Relaxed structures from a DFT study of Zr(NMe2)4 adsorbed on α-cristobalite SiO2(101) with 4.9 single silanols per nm²

They can include metastable forms and reference structures, such as a clean host or a free molecule. Learned potentials proposed many of the starting structures, and made any amorphous part.

A slab (C8H40N4O64Si32Zr), relaxed in r2SCAN+rVV10 with the first 40 atoms held:
149
Lattice="12.8567 0 0 -2.0524 12.6918 0 0 0 32" pbc="T T F"
H 7.08 2.814 5
H 3.353 5.987 5
H -0.375 9.16 5
H 8.755 12.333 5
H 1.73 0.184 5.474
H 10.859 3.357 5.474
H 7.132 6.53 5.474
H 3.405 9.703 5.474
O 5.86 1.102 6.332
O 2.133 4.275 6.332
O 11.262 7.448 6.332
O 7.535 10.621 6.332
Si 6.589 2.542 6.355
Si 2.862 5.715 6.355
Si -0.866 8.888 6.355
Si 8.264 12.061 6.355
Si 2.254 0.294 6.843
O 9.267 0.518 6.773
Si 11.383 3.467 6.843
O 5.539 3.691 6.773
Si 7.656 6.64 6.843
O 1.812 6.864 6.773
Si 3.929 9.813 6.843
O 10.941 10.037 6.773
O 0 2.816 6.898
O 9.129 5.989 6.898
O 5.402 9.162 6.898
O 1.675 12.335 6.898
Si 5.232 0.017 7.345
O 2.383 1.84 7.29
Si 1.505 3.19 7.345
O 11.512 5.013 7.29
Si 10.634 6.363 7.345
O 7.785 8.186 7.29
Si 6.907 9.536 7.345
O 4.058 11.358 7.29
O 7.806 2.577 7.414
O 4.078 5.75 7.414
O 0.351 8.923 7.414
O 9.48 12.096 7.414
Si 5.378 4.895 7.849
Si 1.649 8.068 7.849
Si 9.104 1.72 7.854
O 10.411 2.67 7.865
O 6.683 5.845 7.863
O 2.952 9.022 7.864
Si 10.777 11.236 7.853
O -0.774 12.19 7.866
O 5.251 0.668 8.816
O 1.522 3.8 8.845
O 10.733 6.991 8.815
O 6.907 10.143 8.848
O 5.179 4.331 9.35
O 10.56 10.662 9.346
O 8.895 1.17 9.36
O 1.441 7.517 9.352
O 9.251 5.317 10.202
Si 10.046 6.731 10.241
O 1.806 11.631 10.23
Si 4.611 0.374 10.255
O 0.141 2.104 10.303
Si 0.891 3.539 10.305
O 5.509 8.476 10.322
Si 6.312 9.877 10.331
O 9.034 7.949 10.506
O 3.546 1.532 10.626
O -0.126 4.731 10.681
O 5.318 11.098 10.723
Si 9.414 1.356 10.884
Si 5.705 4.523 10.868
Si 1.973 7.664 10.871
Si 11.069 10.807 10.875
O 7.178 3.892 11.047
O 3.431 7.019 11.042
O -0.294 10.199 11.014
O 10.873 0.691 11.051
O 9.543 2.911 11.306
Si 8.716 4.298 11.349
O 5.797 6.058 11.334
O 2.083 9.221 11.34
Si 1.233 10.59 11.335
O -1.666 12.363 11.31
O 5.789 0.428 11.351
Si 12.404 1.054 11.391
O 2.07 3.533 11.425
O 11.188 6.725 11.384
O 7.502 9.864 11.428
Si 4.951 7.447 11.46
Si 3.412 2.692 11.741
O 4.683 3.679 11.812
Si -0.341 5.897 11.794
O 0.939 6.882 11.836
Si 8.811 8.961 11.755
O 10.077 9.986 11.847
Si 5.058 12.287 11.783
O 8.384 0.579 11.861
O 8.965 4.972 12.808
O 1.45 11.25 12.823
O 12.475 1.685 12.885
H 8.824 5.931 12.902
O 5.049 8.088 12.908
H 1.08 12.13 12.966
O 8.651 8.031 13.056
O 3.235 1.905 13.17
H 0.438 2.103 13.164
O -0.5 5.286 13.287
O 4.715 11.704 13.271
H 11.495 4.903 13.482
H 3.781 11.825 13.475
H 3.459 9.574 13.732
H 7.976 8.24 13.818
H 6.245 4.506 13.901
H 2.441 7.443 13.87
H 3.525 2.373 13.957
H 3.677 4.548 14.01
H 6.465 10.407 14.128
H 1.268 8.708 14.258
H 8.203 10.39 14.432
C 2.196 8.23 14.584
H 7.101 5.805 14.713
N 3.302 9.199 14.667
C 6.256 5.113 14.814
C 7.227 10.1 14.849
C 3.854 4.987 15.003
N 5.016 5.836 15.003
Zr 5.194 7.859 14.995
N 7.16 8.661 15.09
H 2.082 10.829 15.242
H 2.954 5.541 15.276
H 2.04 7.793 15.573
C 2.969 10.291 15.59
H 3.959 4.166 15.733
H 6.479 4.45 15.663
H 3.809 10.98 15.667
H 9.117 8.419 15.849
H 7.089 10.684 15.769
C 8.074 8.258 16.153
H 7.954 7.197 16.382
H 2.775 9.868 16.573
N 4.822 8.088 17.062
H 7.897 8.822 17.077
H 5.571 10.058 17.146
H 4.013 6.188 17.437
C 5.132 9.295 17.795
C 4.203 7.13 17.952
H 4.247 9.744 18.276
H 3.246 7.497 18.362
H 5.855 9.098 18.603
H 4.848 6.913 18.819

A slab (C8H40N4O64Si32Zr), relaxed in r2SCAN+rVV10 with the first 40 atoms held:
149
Lattice="12.8567 0 0 -2.0524 12.6918 0 0 0 32" pbc="T T F"
H 7.08 2.814 5
H 3.353 5.987 5
H -0.375 9.16 5
H 8.755 12.333 5
H 1.73 0.184 5.474
H 10.859 3.357 5.474
H 7.132 6.53 5.474
H 3.405 9.703 5.474
O 5.86 1.102 6.332
O 2.133 4.275 6.332
O 11.262 7.448 6.332
O 7.535 10.621 6.332
Si 6.589 2.542 6.355
Si 2.862 5.715 6.355
Si -0.866 8.888 6.355
Si 8.264 12.061 6.355
Si 2.254 0.294 6.843
O 9.267 0.518 6.773
Si 11.383 3.467 6.843
O 5.539 3.691 6.773
Si 7.656 6.64 6.843
O 1.812 6.864 6.773
Si 3.929 9.813 6.843
O 10.941 10.037 6.773
O 0 2.816 6.898
O 9.129 5.989 6.898
O 5.402 9.162 6.898
O 1.675 12.335 6.898
Si 5.232 0.017 7.345
O 2.383 1.84 7.29
Si 1.505 3.19 7.345
O 11.512 5.013 7.29
Si 10.634 6.363 7.345
O 7.785 8.186 7.29
Si 6.907 9.536 7.345
O 4.058 11.358 7.29
O 7.806 2.577 7.414
O 4.078 5.75 7.414
O 0.351 8.923 7.414
O 9.48 12.096 7.414
Si 9.106 1.72 7.85
O 10.406 2.677 7.865
Si 5.375 4.891 7.861
O 6.681 5.844 7.865
Si 1.65 8.073 7.866
O 2.964 9.01 7.86
Si 10.775 11.236 7.851
O -0.779 12.191 7.864
O 5.303 0.653 8.818
O 1.519 3.814 8.834
O 10.654 6.987 8.83
O 6.946 10.16 8.829
O 10.521 10.653 9.333
O 8.921 1.149 9.354
O 5.173 4.349 9.375
O 1.445 7.593 9.399
O 1.745 11.631 10.118
Si 4.561 0.354 10.219
O -0.002 2.188 10.248
O 9.146 5.337 10.232
O 5.49 8.463 10.232
Si 0.845 3.571 10.277
Si 9.956 6.744 10.255
Si 6.257 9.892 10.25
O 3.556 1.591 10.484
O -0.124 4.82 10.614
O 8.942 7.96 10.572
O 5.218 11.092 10.555
Si 9.359 1.363 10.896
Si 5.577 4.513 10.937
Si 11.036 10.858 10.856
Si 1.862 7.836 10.953
O -0.354 10.249 11.029
O 10.821 0.772 11.204
O 7.071 3.96 11.206
O 3.333 7.207 11.199
O -1.727 12.429 11.222
O 9.43 2.927 11.291
O 5.717 0.377 11.371
Si 12.384 1.123 11.386
O 1.992 3.513 11.415
Si 8.626 4.321 11.39
O 5.634 6.07 11.383
O 11.094 6.744 11.404
Si 4.892 7.502 11.402
O 1.974 9.368 11.435
O 7.394 9.933 11.403
Si 1.144 10.793 11.415
Si 3.305 2.604 11.722
Si 8.729 9.073 11.73
Si 4.995 12.229 11.678
O 8.296 0.549 11.814
O 4.553 3.646 11.846
Si -0.404 5.936 11.754
O 9.988 10.076 11.827
O 0.815 6.987 11.863
O 1.264 11.7 12.695
O 8.891 5.026 12.842
O 5.147 8.284 12.829
H 3.118 0.72 12.921
O -0.191 1.772 12.857
O 3.011 1.711 13.044
H 4.911 10.433 13.01
H 9.811 5.002 13.143
O 8.393 8.314 13.139
O 4.807 11.397 13.1
H 0.731 1.704 13.15
O -0.739 5.194 13.171
H 8.701 7.403 13.225
H 6.059 8.255 13.156
H -0.357 4.32 13.307
H 6.217 2.199 13.395
H 8.71 2.274 13.951
H 2.229 11.387 13.975
H 5.184 1.175 14.377
C 6.064 1.837 14.419
H 3.338 9.282 14.397
H 7.859 10.382 14.438
H 1.6 9.277 14.729
H 7.221 12.002 14.669
N 7.225 1.138 14.932
C 8.411 1.957 14.959
H 5.783 2.698 15.044
C 2.562 9.692 15.046
N 2.542 11.165 14.962
C 7.366 11.034 15.169
H 9.248 1.416 15.406
H 0.491 11.332 15.441
Zr 4.67 11.931 15.424
H 6.752 8.484 15.522
H 8.247 2.868 15.552
N 6.093 10.481 15.605
H 3.496 0.107 15.718
C 1.454 11.71 15.795
H 8.062 11.194 16.005
H 2.752 9.379 16.076
C 6.226 9.174 16.197
H 5.245 8.742 16.409
H 1.604 11.434 16.838
H 6.796 9.2 17.138
H 5.883 1.615 17.274
N 4.136 12.236 17.395
H 4.35 10.209 17.92
C 5.772 0.797 17.986
H 4.719 0.767 18.311
C 4.032 11.159 18.355
H 3.002 11.031 18.727
H 6.372 1.039 18.876
H 4.665 11.342 19.236

A slab (C8H40N4O64Si32Zr), relaxed in r2SCAN+rVV10 with the first 40 atoms held:
149
Lattice="12.8567 0 0 -2.0524 12.6918 0 0 0 32" pbc="T T F"
H 7.08 2.814 5
H 3.353 5.987 5
H -0.375 9.16 5
H 8.755 12.333 5
H 1.73 0.184 5.474
H 10.859 3.357 5.474
H 7.132 6.53 5.474
H 3.405 9.703 5.474
O 5.86 1.102 6.332
O 2.133 4.275 6.332
O 11.262 7.448 6.332
O 7.535 10.621 6.332
Si 6.589 2.542 6.355
Si 2.862 5.715 6.355
Si -0.866 8.888 6.355
Si 8.264 12.061 6.355
Si 2.254 0.294 6.843
O 9.267 0.518 6.773
Si 11.383 3.467 6.843
O 5.539 3.691 6.773
Si 7.656 6.64 6.843
O 1.812 6.864 6.773
Si 3.929 9.813 6.843
O 10.941 10.037 6.773
O 0 2.816 6.898
O 9.129 5.989 6.898
O 5.402 9.162 6.898
O 1.675 12.335 6.898
Si 5.232 0.017 7.345
O 2.383 1.84 7.29
Si 1.505 3.19 7.345
O 11.512 5.013 7.29
Si 10.634 6.363 7.345
O 7.785 8.186 7.29
Si 6.907 9.536 7.345
O 4.058 11.358 7.29
O 7.806 2.577 7.414
O 4.078 5.75 7.414
O 0.351 8.923 7.414
O 9.48 12.096 7.414
Si 10.779 11.239 7.848
Si 9.106 1.719 7.854
O 10.408 2.675 7.863
Si 5.376 4.892 7.861
O 6.681 5.844 7.865
Si 1.645 8.067 7.851
O 2.956 9.011 7.866
O -0.774 12.192 7.864
O 5.286 0.633 8.832
O 1.54 3.838 8.819
O 10.659 6.999 8.826
O 6.951 10.137 8.84
O 10.564 10.672 9.342
O 8.928 1.155 9.358
O 5.176 4.351 9.375
O 1.379 7.531 9.351
O 0.097 2.14 10.205
O 9.195 5.337 10.236
O 1.791 11.64 10.245
Si 4.633 0.361 10.277
Si 0.872 3.561 10.254
Si 9.992 6.748 10.267
O 5.481 8.502 10.298
Si 6.302 9.901 10.295
O 3.6 1.569 10.58
O -0.157 4.752 10.605
O 8.984 7.957 10.616
O 5.302 11.131 10.597
Si 9.401 1.368 10.893
Si 5.63 4.529 10.923
Si 1.896 7.687 10.875
Si 11.079 10.866 10.863
O 3.364 7.036 10.979
O -0.311 10.224 11.04
O 10.879 0.767 11.139
O 7.115 3.939 11.146
O 9.498 2.934 11.28
O -1.647 12.43 11.259
O 5.785 0.379 11.412
Si 12.432 1.118 11.358
O 2.034 3.562 11.379
Si 8.662 4.311 11.379
O 5.702 6.079 11.378
O 11.155 6.74 11.392
Si 4.868 7.464 11.385
O 2.032 9.229 11.354
O 7.451 9.895 11.432
Si 1.217 10.633 11.385
Si 3.343 2.677 11.729
O 8.359 0.585 11.845
Si -0.388 5.873 11.75
O 0.881 6.872 11.843
Si 8.801 9.069 11.786
O 10.039 10.108 11.836
Si 5.073 12.223 11.769
O 4.605 3.682 11.855
O -0.182 1.825 12.813
O 8.86 5.009 12.841
O 1.372 11.422 12.79
O 4.939 8.096 12.876
H 4.911 9.054 13.001
H 3.191 0.94 13.095
H 0.737 1.806 13.12
O 2.979 1.886 13.113
O 4.916 11.386 13.139
H -0.447 4.217 13.249
O -0.715 5.14 13.17
H 9.771 5.061 13.16
H 8.464 7.424 13.247
O 8.701 8.358 13.237
H 1.587 10.938 13.65
H 0.545 8.846 13.85
H 4.647 11.837 14.001
H 5.849 1.44 14.247
H 2.204 8.331 14.175
C 1.322 8.792 14.626
H 4.421 0.541 14.764
H 6.507 8.382 14.793
H -0.327 10.882 14.962
C 5.403 0.889 15.088
N 1.643 10.119 15.146
H 8.149 0.631 15.346
H 4.416 7.114 15.323
H 6.612 10.073 15.259
H 0.94 8.125 15.411
N 4.164 12.452 15.503
C 6.28 9.089 15.595
C 0.453 10.742 15.723
H 5.255 1.607 15.907
N 4.861 9.1 15.893
C 7.485 0.172 16.091
Zr 3.486 10.563 16.087
H 0.689 11.731 16.128
C 4.338 7.779 16.191
H 3.275 7.833 16.469
H 6.87 8.804 16.477
H 0.027 10.137 16.534
H 5.964 11.999 16.506
H 7.336 0.892 16.905
H 4.868 7.316 17.035
H 2.218 12.603 17.759
N 3.092 10.714 18.093
C 2.422 11.903 18.578
H 3.946 8.93 18.789
H 1.461 11.668 19.059
C 3.432 9.813 19.172
H 3.036 12.441 19.315
H 2.537 9.476 19.715
H 4.094 10.295 19.906

A slab (C8H40N4O64Si32Zr), relaxed in r2SCAN+rVV10 with the first 40 atoms held:
149
Lattice="12.8567 0 0 -2.0524 12.6918 0 0 0 32" pbc="T T F"
H 7.08 2.814 5
H 3.353 5.987 5
H -0.375 9.16 5
H 8.755 12.333 5
H 1.73 0.184 5.474
H 10.859 3.357 5.474
H 7.132 6.53 5.474
H 3.405 9.703 5.474
O 5.86 1.102 6.332
O 2.133 4.275 6.332
O 11.262 7.448 6.332
O 7.535 10.621 6.332
Si 6.589 2.542 6.355
Si 2.862 5.715 6.355
Si -0.866 8.888 6.355
Si 8.264 12.061 6.355
Si 2.254 0.294 6.843
O 9.267 0.518 6.773
Si 11.383 3.467 6.843
O 5.539 3.691 6.773
Si 7.656 6.64 6.843
O 1.812 6.864 6.773
Si 3.929 9.813 6.843
O 10.941 10.037 6.773
O 0 2.816 6.898
O 9.129 5.989 6.898
O 5.402 9.162 6.898
O 1.675 12.335 6.898
Si 5.232 0.017 7.345
O 2.383 1.84 7.29
Si 1.505 3.19 7.345
O 11.512 5.013 7.29
Si 10.634 6.363 7.345
O 7.785 8.186 7.29
Si 6.907 9.536 7.345
O 4.058 11.358 7.29
O 7.806 2.577 7.414
O 4.078 5.75 7.414
O 0.351 8.923 7.414
O 9.48 12.096 7.414
Si 9.107 1.72 7.85
Si 5.378 4.888 7.849
Si 10.776 11.238 7.849
O 10.407 2.679 7.862
O 6.677 5.848 7.865
Si 1.653 8.068 7.859
O 2.956 9.02 7.862
O -0.776 12.19 7.865
O 5.257 0.668 8.813
O 1.528 3.829 8.828
O 10.661 7.006 8.823
O 6.902 10.162 8.835
O 8.938 1.149 9.348
O 5.19 4.275 9.333
O 10.537 10.666 9.339
O 1.487 7.529 9.379
O 9.149 5.379 10.228
O 1.73 11.712 10.226
Si 4.582 0.43 10.254
O 0.053 2.191 10.252
Si 0.856 3.597 10.27
Si 9.965 6.777 10.253
O 5.418 8.577 10.315
Si 6.224 9.986 10.289
O 3.551 1.645 10.552
O -0.145 4.824 10.595
O 8.962 8.002 10.572
O 5.246 11.219 10.61
Si 9.393 1.388 10.883
Si 5.644 4.513 10.867
Si 1.916 7.761 10.928
Si 11.049 10.875 10.86
O -0.341 10.244 11.034
O 10.857 0.774 11.173
O 9.523 2.965 11.227
O 7.118 3.926 11.159
O 5.746 6.093 11.168
O 3.377 7.148 11.242
O -1.681 12.44 11.237
O 2.017 9.319 11.335
O 5.736 0.489 11.374
Si 12.411 1.133 11.382
O 2.003 3.599 11.413
Si 8.664 4.322 11.365
O 11.11 6.776 11.398
Si 4.945 7.472 11.403
O 7.407 9.98 11.405
Si 1.176 10.705 11.379
Si 3.334 2.727 11.733
Si -0.404 5.938 11.742
Si 8.731 9.116 11.723
O 8.328 0.648 11.832
O 4.589 3.75 11.828
O 0.84 6.965 11.847
O 10.006 10.103 11.838
Si 5 12.32 11.794
O 8.905 5.004 12.831
O 1.289 11.483 12.784
O -0.186 1.789 12.855
O 5.295 8.002 12.909
O 3.033 1.955 13.137
H 6.233 7.915 13.132
O 8.397 8.358 13.139
H 3.344 1.039 13.196
H 0.732 1.755 13.159
H 9.816 4.959 13.153
O -0.742 5.204 13.16
O 4.793 11.646 13.207
H -0.356 4.334 13.307
H 8.796 7.488 13.261
H 1.77 11.091 13.594
H 7.256 1.524 13.848
H 5.79 2.5 14.031
H 1.666 8.703 14.049
H 6.124 9.934 14.008
H 3.416 8.876 14.148
H 7.178 11.992 14.282
C 6.538 1.905 14.573
C 2.482 9.058 14.693
H 8.277 10.706 14.829
N 6.198 10.263 14.969
N 2.332 10.473 15.017
C 7.325 11.209 15.027
H 7.075 2.593 15.244
Zr 4.163 11.498 15.177
N 5.922 0.828 15.324
H 0.233 10.4 15.258
H 2.481 8.427 15.594
H 7.326 8.58 15.602
H 5.562 8.435 15.793
C 1.133 10.721 15.802
H 4.214 1.926 15.914
C 6.41 9.118 15.863
H 7.365 11.654 16.024
H 1.03 11.787 16.01
C 5.048 1.361 16.354
H 1.155 10.182 16.759
H 6.482 9.481 16.887
H 4.637 0.558 16.97
H 5.592 2.046 17.023
N 4.434 11.271 17.251
H 3.393 9.45 17.407
H 7.606 0.336 17.501
C 3.968 10.144 18.026
C 5.233 12.152 18.072
H 4.793 9.572 18.483
H 6.136 11.655 18.468
H 3.316 10.465 18.855
H 4.669 12.514 18.947

A slab (C8H40N4O64Si32Zr), relaxed in r2SCAN+rVV10 with the first 40 atoms held:
149
Lattice="12.8567 0 0 -2.0524 12.6918 0 0 0 32" pbc="T T F"
H 7.08 2.814 5
H 3.353 5.987 5
H -0.375 9.16 5
H 8.755 12.333 5
H 1.73 0.184 5.474
H 10.859 3.357 5.474
H 7.132 6.53 5.474
H 3.405 9.703 5.474
O 5.86 1.102 6.332
O 2.133 4.275 6.332
O 11.262 7.448 6.332
O 7.535 10.621 6.332
Si 6.589 2.542 6.355
Si 2.862 5.715 6.355
Si -0.866 8.888 6.355
Si 8.264 12.061 6.355
Si 2.254 0.294 6.843
O 9.267 0.518 6.773
Si 11.383 3.467 6.843
O 5.539 3.691 6.773
Si 7.656 6.64 6.843
O 1.812 6.864 6.773
Si 3.929 9.813 6.843
O 10.941 10.037 6.773
O 0 2.816 6.898
O 9.129 5.989 6.898
O 5.402 9.162 6.898
O 1.675 12.335 6.898
Si 5.232 0.017 7.345
O 2.383 1.84 7.29
Si 1.505 3.19 7.345
O 11.512 5.013 7.29
Si 10.634 6.363 7.345
O 7.785 8.186 7.29
Si 6.907 9.536 7.345
O 4.058 11.358 7.29
O 7.806 2.577 7.414
O 4.078 5.75 7.414
O 0.351 8.923 7.414
O 9.48 12.096 7.414
Si 5.38 4.894 7.844
Si 9.102 1.714 7.858
O 10.404 2.675 7.862
O 6.68 5.851 7.864
Si 1.655 8.064 7.856
O 2.951 9.024 7.861
Si 10.785 11.239 7.856
O -0.778 12.202 7.862
O 5.219 0.713 8.786
O 1.508 3.826 8.83
O 10.634 7.014 8.825
O 6.888 10.193 8.817
O 5.201 4.31 9.338
O 8.912 1.128 9.351
O 1.507 7.472 9.357
O 10.651 10.666 9.368
Si 4.535 0.518 10.226
O 1.695 11.792 10.248
O -0.057 2.258 10.26
Si 0.793 3.637 10.258
O 9.125 5.41 10.251
Si 9.939 6.81 10.26
O 5.369 8.645 10.286
Si 6.163 10.061 10.255
O 3.489 1.73 10.501
O 5.206 11.311 10.548
O -0.183 4.892 10.552
O 8.933 8.034 10.586
Si 9.305 1.371 10.905
Si 5.611 4.588 10.874
Si 1.932 7.761 10.899
Si 11.078 10.942 10.912
O 10.78 0.786 11.224
O 9.445 2.962 11.189
O 7.07 3.996 11.235
O 5.729 6.162 11.201
O 2.015 9.339 11.18
O -1.741 12.521 11.233
O 5.7 0.635 11.316
O 3.387 7.177 11.283
O -0.314 10.406 11.303
Si 12.325 1.192 11.393
O 1.922 3.636 11.422
Si 8.637 4.336 11.37
O 11.09 6.835 11.401
Si 4.957 7.576 11.437
O 7.372 10.047 11.352
Si 1.27 10.749 11.425
Si 3.28 2.793 11.701
Si -0.419 5.991 11.719
Si 8.687 9.195 11.679
O 4.52 3.832 11.803
O 0.835 7.003 11.832
O 9.987 10.145 11.828
Si 4.875 12.349 11.798
O 8.245 0.648 11.873
O 8.923 4.977 12.846
O -0.259 1.855 12.864
O 5.39 8.147 12.87
O 1.681 11.38 12.859
H 2.667 11.424 13.036
O 3.008 2.022 13.112
H 9.856 5.015 13.103
O -0.76 5.234 13.128
O 8.32 8.501 13.147
O 4.436 11.615 13.112
H 3.424 1.158 13.231
H 0.662 1.818 13.156
H -0.392 4.351 13.251
H 7.893 11.202 13.359
H 6.69 5.865 13.544
H 9.014 7.961 13.541
H 4.339 5.909 13.851
H 5.581 11.036 14.015
H 3.332 8.266 14.055
H 4.994 4.328 14.317
H 7.366 12.554 14.349
C 7.559 11.477 14.355
N 6.352 5.964 14.502
C 4.989 5.394 14.556
Zr 6.269 8.403 14.681
N 6.333 10.744 14.717
H 7.321 4.132 14.973
C 3.236 8.358 15.135
H 9.49 9.376 15.106
H 8.35 11.268 15.077
C 7.251 5.156 15.347
H 2.675 9.278 15.345
H 8.244 5.598 15.36
H 2.641 7.513 15.508
H 4.594 5.54 15.562
N 4.547 8.398 15.78
N 7.892 8.343 16.015
C 9.266 8.799 16.002
C 5.847 11.263 16.008
H 5.869 12.358 16.006
H 9.978 7.959 16.063
H 4.823 10.937 16.167
H 6.856 5.135 16.361
H 6.476 10.9 16.825
H 9.479 9.447 16.866
C 4.372 8.535 17.213
H 6.65 7.19 17.283
C 7.639 7.654 17.269
H 8.371 6.852 17.448
H 3.672 9.351 17.441
H 3.951 7.621 17.656
H 5.31 8.76 17.718
H 7.695 8.34 18.13
